Relaxed crystal structures

Ca3Al2O6 (P21), relaxed in r2SCAN:
{"group": "P2_1", "cell": {"a": 10.155, "b": 4.777, "c": 6.23, "beta": 84}, "sites": [["Ca", "2a", 0.1101, 0.5358, 0.3677], ["Ca", "2a", 0.2448, 0.0463, 0.611], ["Ca", "2a", 0.385, 0.519, 0.9192], ["Al", "2a", -0.0284, 0.0777, 0.1527], ["Al", "2a", 0.5345, 0.064, 0.6392], ["O", "2a", 0.0742, 0.0226, 0.3647], ["O", "2a", 0.8087, 0.0103, 0.2707], ["O", "2a", -0.0267, 0.4454, 0.1054], ["O", "2a", 0.4089, 0.0155, 0.854], ["O", "2a", 0.683, -0.0348, 0.7233], ["O", "2a", 0.5302, 0.429, 0.5903]]}
